Relaxed structures from a DFT study of Zn on In's site at the I1 stacking fault on (0001) in InN (P63mc)

They can include metastable forms and reference structures, such as a clean host or a free molecule. Learned potentials proposed many of the starting structures, and made any amorphous part.

A guest at one site (In107N108Zn, charge -1), relaxed in r2SCAN:
216
Lattice="10.6427 -6.1446 0 0 12.2892 0 -1.7738 1.0241 25.7689" pbc="T T T"
N 3.547 0.002 2.142
N 1.775 3.071 2.142
N 5.319 3.071 2.142
N 5.321 -3.073 2.158
N 8.868 -3.073 2.158
N 7.096 -0.001 2.158
N 8.869 3.072 2.158
N 0 6.144 2.158
N 3.547 6.145 2.158
N 7.095 6.144 2.158
N 1.773 9.216 2.158
N -0.001 12.288 2.158
In 7.095 -4.097 2.841
In 1.779 -1.021 2.834
In 5.316 -1.021 2.834
In 8.868 -1.024 2.841
In 3.547 2.048 2.832
In 0.005 2.05 2.834
In 7.089 2.05 2.834
In 1.774 5.114 2.834
In 5.32 5.114 2.834
In 8.869 5.12 2.841
In 0 8.192 2.841
In 3.547 8.192 2.841
N 7.095 -4.097 5.017
N 1.774 -1.024 5.012
N 5.32 -1.024 5.012
N 8.869 -1.024 5.017
N 0 2.048 5.013
N 3.548 2.048 5.012
N 7.094 2.048 5.012
N 1.774 5.119 5.013
N 5.321 5.119 5.012
N 8.869 5.12 5.017
N 0 8.193 5.017
N 3.547 8.193 5.017
In 5.321 -3.071 5.703
In 8.87 -3.073 5.703
In 0.001 0 5.701
In 3.547 0 5.701
In 7.094 0 5.701
In 1.774 3.071 5.701
In 5.32 3.071 5.701
In 8.867 3.071 5.703
In 0.001 6.144 5.703
In 3.547 6.143 5.701
In 7.094 6.143 5.702
In 1.773 9.218 5.702
N 5.321 -3.072 7.876
N 8.868 -3.073 7.877
N 0 -0.001 7.875
N 3.548 -0.001 7.876
N 7.095 0 7.875
N 1.774 3.072 7.875
N 5.321 3.072 7.876
N 8.868 3.072 7.876
N 0 6.145 7.877
N 3.548 6.144 7.875
N 7.094 6.144 7.876
N 1.773 9.217 7.876
In 7.094 -4.097 8.568
In 1.774 -1.024 8.569
In 5.322 -1.024 8.569
In 8.868 -1.024 8.568
In 0 2.048 8.567
In 3.548 2.048 8.567
In 7.095 2.047 8.569
In 1.774 5.12 8.567
In 5.321 5.12 8.569
In 8.868 5.12 8.568
In 0 8.193 8.568
In 3.547 8.193 8.568
N 1.774 -1.024 10.74
N 5.322 -1.025 10.74
N 8.869 -1.024 10.739
N -0.001 2.048 10.738
N 3.548 2.048 10.738
N 7.096 2.047 10.74
N 1.774 5.121 10.738
N 5.321 5.12 10.74
N 8.868 5.12 10.739
N 0 8.194 10.739
N 3.547 8.194 10.739
N 7.094 8.192 10.739
In 5.321 -3.073 11.44
In 8.868 -3.073 11.437
In -0.001 -0.001 11.437
In 3.548 0 11.438
In 7.095 -0.001 11.441
In 1.774 3.072 11.435
In 5.322 3.071 11.438
In 8.869 3.072 11.44
In 0 6.145 11.437
In 3.547 6.145 11.437
In 7.094 6.144 11.44
In 1.774 9.217 11.44
N 5.321 -3.073 13.615
N 8.867 -3.074 13.611
N 3.549 -0.001 13.611
N 7.095 -0.001 13.616
N 1.773 3.072 13.608
N 5.322 3.071 13.611
N 8.869 3.072 13.615
N 0 6.146 13.611
N 3.547 6.146 13.611
N 7.094 6.144 13.615
N 1.773 9.217 13.615
N -0.002 12.288 13.611
In 8.869 -5.121 14.321
In 3.548 -2.047 14.321
In 7.096 -2.049 14.321
In 1.773 1.023 14.313
In 5.321 1.024 14.321
In 8.87 1.023 14.321
In -0.001 4.096 14.313
In 3.548 4.096 14.313
In 7.094 4.095 14.321
In 1.773 7.168 14.321
In 5.32 7.168 14.321
In -0.001 10.242 14.321
N 8.87 -5.12 16.487
N 3.547 -2.046 16.488
N 7.096 -2.05 16.488
N 1.773 1.023 16.475
N 5.319 1.025 16.487
N 8.87 1.023 16.488
N -0.001 4.096 16.475
N 3.548 4.096 16.475
N 7.093 4.095 16.488
N 1.773 7.166 16.487
N 5.319 7.167 16.488
N -0.001 10.243 16.488
In 5.321 -3.073 17.19
In 8.875 -3.07 17.193
In 0.005 0.004 17.193
In 3.542 0.004 17.193
In 7.094 0 17.187
In 1.773 3.072 17.179
In 5.315 3.074 17.193
In 8.868 3.072 17.19
In 0.001 6.138 17.193
In 3.546 6.138 17.193
In 7.095 6.145 17.187
In 1.773 9.216 17.187
N 1.773 3.072 19.326
N 5.321 -3.073 19.355
N 8.88 -3.07 19.355
N 0.008 0.008 19.355
N 3.539 0.008 19.355
N 7.097 -0.001 19.352
N 5.31 3.075 19.355
N 8.869 3.072 19.355
N 0.003 6.133 19.355
N 3.544 6.133 19.355
N 7.093 6.143 19.352
N 1.773 9.219 19.352
In 8.87 -5.12 20.05
In 5.32 1.024 20.05
In 1.773 7.167 20.05
In 7.103 -2.052 20.053
In 3.546 -2.04 20.053
In 8.876 1.019 20.053
In 1.773 1.052 20.095
In 0.024 4.082 20.095
In 3.523 4.082 20.095
In 7.087 4.092 20.053
In 5.314 7.163 20.053
In 0 10.249 20.053
N 7.108 -2.057 22.219
N 3.548 -2.033 22.219
N 5.326 1.02 22.213
N 8.883 1.017 22.219
N 1.773 1.106 22.244
N 0.071 4.055 22.244
N 3.476 4.055 22.244
N 7.082 4.087 22.219
N 1.773 7.175 22.213
N 5.307 7.161 22.219
N 8.863 7.165 22.214
N -0.001 10.256 22.219
In 5.321 -3.073 22.9
In 8.917 -3.068 22.896
In 0.028 0.039 22.896
In 3.519 0.04 22.896
In 7.098 -0.003 22.899
Zn 1.774 3.072 22.913
In 5.272 3.077 22.896
In 8.869 3.072 22.9
In 0.02 6.1 22.896
In 3.527 6.1 22.896
In 7.091 6.142 22.899
In 1.773 9.221 22.899
N 1.774 3.072 24.991
N 5.321 -3.073 25.072
N 8.869 -3.073 25.071
N -0.001 0 25.071
N 3.548 0 25.071
N 7.096 -0.001 25.072
N 5.321 3.071 25.071
N 8.869 3.072 25.072
N 0.001 6.144 25.071
N 3.546 6.144 25.071
N 7.094 6.144 25.072
N 1.773 9.218 25.072
In -1.773 1.025 25.75
In 5.32 1.025 25.75
In 1.773 1.06 25.717
In 0.031 4.078 25.717
In 3.516 4.078 25.717
In 1.773 7.167 25.75
In 7.1 -2.051 25.75
In 3.547 -2.043 25.75
In 7.089 4.093 25.75
In -1.769 7.165 25.75
In 5.316 7.165 25.75
In 0 10.247 25.75

A guest at one site (In107N108Zn, charge -1), relaxed in r2SCAN:
216
Lattice="10.6427 -6.1446 0 0 12.2892 0 -1.7738 1.0241 25.7689" pbc="T T T"
Zn -0.001 0 0.006
N 0 -0.001 2.083
N 5.32 -3.072 2.164
N 8.868 -3.074 2.163
N 3.547 0 2.163
N 7.095 -0.001 2.165
N 1.774 3.071 2.163
N 5.322 3.072 2.164
N 8.87 3.072 2.163
N 0 6.142 2.164
N 3.547 6.144 2.165
N 7.095 6.145 2.163
N 1.773 9.216 2.163
In 7.097 -4.098 2.842
In 1.743 -1.007 2.809
In 5.316 -1.022 2.843
In 8.869 -1.031 2.843
In 0 2.012 2.809
In 3.546 2.047 2.842
In 7.1 2.051 2.843
In 1.773 5.114 2.843
In 5.327 5.122 2.843
In 8.9 5.138 2.809
In 0 8.194 2.842
In 3.543 8.196 2.843
N 7.095 -4.097 5.019
N 1.772 -1.024 5.003
N 5.322 -1.025 5.019
N 8.869 -1.025 5.019
N 0 2.045 5.003
N 3.549 2.048 5.019
N 7.095 2.047 5.019
N 1.774 5.12 5.019
N 5.322 5.12 5.019
N 8.871 5.121 5.003
N 0 8.191 5.019
N 3.548 8.192 5.019
In 5.322 -3.073 5.703
In 8.874 -3.077 5.695
In 0 -0.001 5.693
In 3.542 -0.004 5.695
In 7.095 -0.001 5.703
In 1.769 3.068 5.695
In 5.321 3.071 5.703
In 8.87 3.078 5.695
In 0 6.144 5.703
In 3.548 6.144 5.703
In 7.101 6.141 5.695
In 1.774 9.222 5.695
N 5.322 -3.073 7.878
N 8.87 -3.073 7.873
N 0 -0.001 7.873
N 3.547 -0.001 7.873
N 7.095 -0.001 7.878
N 1.773 3.071 7.873
N 5.322 3.071 7.878
N 8.869 3.072 7.873
N 0 6.144 7.878
N 3.548 6.144 7.878
N 7.096 6.143 7.874
N 1.774 9.217 7.873
In 7.097 -4.098 8.562
In 1.774 -1.025 8.562
In 5.321 -1.024 8.564
In 8.869 -1.026 8.564
In 0 2.046 8.562
In 3.547 2.047 8.562
In 7.097 2.048 8.564
In 1.774 5.118 8.564
In 5.323 5.12 8.564
In 8.87 5.12 8.562
In 0 8.193 8.562
In 3.547 8.193 8.564
N 7.096 -4.097 10.736
N 1.774 -1.025 10.736
N 5.322 -1.024 10.737
N 8.869 -1.024 10.737
N 0 2.048 10.736
N 3.548 2.047 10.736
N 7.096 2.048 10.737
N 1.774 5.12 10.737
N 5.321 5.12 10.737
N 8.869 5.12 10.736
N 0.001 8.193 10.736
N 3.548 8.192 10.737
In 5.322 -3.073 11.431
In 8.869 -3.073 11.431
In 0.001 -0.001 11.431
In 3.548 -0.001 11.432
In 7.095 0 11.432
In 1.774 3.071 11.432
In 5.321 3.071 11.432
In 8.869 3.072 11.432
In 0 6.145 11.432
In 3.547 6.144 11.432
In 7.095 6.144 11.431
In 1.774 9.216 11.433
N 5.321 -3.072 13.608
N 8.869 -3.072 13.609
N 0 -0.001 13.608
N 3.548 -0.001 13.61
N 7.095 0.001 13.61
N 1.774 3.072 13.609
N 5.32 3.072 13.609
N 8.869 3.072 13.609
N 0 6.145 13.609
N 3.547 6.144 13.61
N 7.094 6.144 13.608
N 1.774 9.216 13.61
In 8.869 -5.121 14.308
In 3.547 -2.048 14.313
In 7.094 -2.048 14.311
In 1.774 1.024 14.311
In 5.321 1.024 14.313
In 8.869 1.024 14.314
In 0 4.097 14.311
In 3.547 4.096 14.314
In 7.095 4.095 14.311
In 1.773 7.169 14.313
In 5.32 7.169 14.311
In 0 10.24 14.311
N 8.868 -5.12 16.475
N 3.546 -2.048 16.482
N 7.093 -2.048 16.478
N 1.774 1.025 16.478
N 5.32 1.024 16.482
N 8.868 1.024 16.482
N 0.001 4.097 16.478
N 3.547 4.097 16.482
N 7.094 4.095 16.478
N 1.773 7.169 16.482
N 5.319 7.17 16.478
N -0.001 10.24 16.478
In 5.321 -3.072 17.182
In 8.868 -3.072 17.174
In 0 0 17.175
In 3.546 0.001 17.182
In 7.094 -0.001 17.182
In 1.772 3.072 17.182
In 5.322 3.073 17.182
In 8.868 3.073 17.182
In -0.001 6.144 17.182
In 3.548 6.146 17.182
In 7.094 6.144 17.174
In 1.772 9.217 17.182
N 5.322 -3.073 19.348
N 8.868 -3.071 19.336
N -0.001 0 19.336
N 3.545 0.002 19.349
N 7.094 -0.002 19.349
N 1.771 3.072 19.348
N 5.322 3.074 19.349
N 8.868 3.075 19.349
N -0.001 6.143 19.349
N 3.548 6.146 19.349
N 7.094 6.145 19.336
N 1.771 9.218 19.349
In 8.868 -5.12 20.04
In 3.547 -2.048 20.049
In 8.868 1.025 20.049
In 3.546 4.096 20.049
In 7.099 -2.052 20.054
In 1.766 1.022 20.054
In 5.32 1.024 20.051
In -0.006 4.092 20.054
In 7.095 4.103 20.054
In 1.773 7.169 20.051
In 5.327 7.167 20.054
In -0.002 10.248 20.054
N 8.868 -5.12 22.187
N 7.102 -2.056 22.216
N 3.545 -2.047 22.213
N 1.761 1.021 22.216
N 5.32 1.024 22.216
N 8.868 1.022 22.213
N -0.009 4.088 22.216
N 3.548 4.098 22.213
N 7.097 4.108 22.216
N 1.773 7.169 22.217
N 5.331 7.166 22.216
N -0.004 10.252 22.216
In 5.322 -3.073 22.911
In 3.539 0.004 22.914
In 7.095 -0.009 22.914
In 1.772 3.072 22.911
In 5.328 3.078 22.914
In 8.868 3.074 22.911
In -0.002 6.136 22.914
In 3.555 6.149 22.914
In 1.766 9.222 22.914
In 8.868 -3.1 22.956
In -0.025 0.014 22.956
In 7.118 6.159 22.956
N 8.868 -3.155 25.105
N 5.315 -3.069 25.075
N -0.072 0.041 25.105
N 3.534 0.009 25.08
N 7.094 -0.016 25.08
N 1.779 3.076 25.075
N 5.335 3.079 25.08
N 8.868 3.066 25.075
N 0 6.129 25.08
N 3.56 6.153 25.08
N 7.166 6.186 25.105
N 1.759 9.224 25.08
In 7.123 -2.088 25.757
In 3.543 -2.046 25.76
In 1.725 1.019 25.757
In 5.321 1.024 25.761
In 8.868 1.02 25.76
In -0.029 4.056 25.757
In 3.551 4.098 25.76
In 7.115 4.141 25.757
In 1.773 7.169 25.761
In 5.369 7.164 25.757
In -0.021 10.285 25.757
